Relaxed surfaces of Sr2NiMoO6 (I4/m)

Miller indices refer to the conventional cell with roughly a = 5.5 Å, c = 7.9 Å. A slab's termination, or an adsorbate's site, needn't be the most stable one. Unless it was free, the lattice is the bulk crystal's, which may come from another functional.

A (001) slab (4 Mo, 4 Ni, 24 O and 8 Sr atoms), relaxed in r2SCAN+U with the first 20 atoms held:
40
Lattice="5.5411 0 0 0 11.0822 0 0 0 21.4311" pbc="T T F"
Ni 0 0 8.512
O 3.907 1.235 8.512
O 1.235 1.634 8.512
Mo 2.771 2.771 8.512
O 4.306 3.907 8.512
O 1.634 4.306 8.512
Ni 0 5.541 8.512
O 3.907 6.776 8.512
O 1.235 7.175 8.512
Mo 2.771 8.312 8.512
O 4.306 9.448 8.512
O 1.634 9.847 8.512
O 2.771 2.771 10.428
O 2.771 8.312 10.428
Sr 2.771 0 10.498
Sr 0 2.771 10.498
Sr 2.771 5.541 10.498
Sr 0 8.312 10.498
O 0 0 10.569
O 0 5.541 10.569
O 0.029 0.006 6.435
O 0.004 5.544 6.436
O 2.769 2.771 6.575
O 2.769 8.311 6.576
Sr 2.741 0.005 6.663
Sr 5.539 2.768 6.668
Sr 2.766 5.542 6.663
Sr 5.539 8.308 6.668
Mo -0.001 0 12.372
Mo 0 5.541 12.372
O 1.348 1.299 12.483
O 4.24 1.349 12.479
Ni 2.77 2.77 12.474
O 1.301 4.194 12.482
O 4.193 4.245 12.484
O 1.352 6.839 12.481
O 4.244 6.89 12.482
Ni 2.771 8.311 12.474
O 1.299 9.736 12.483
O 4.19 9.786 12.483
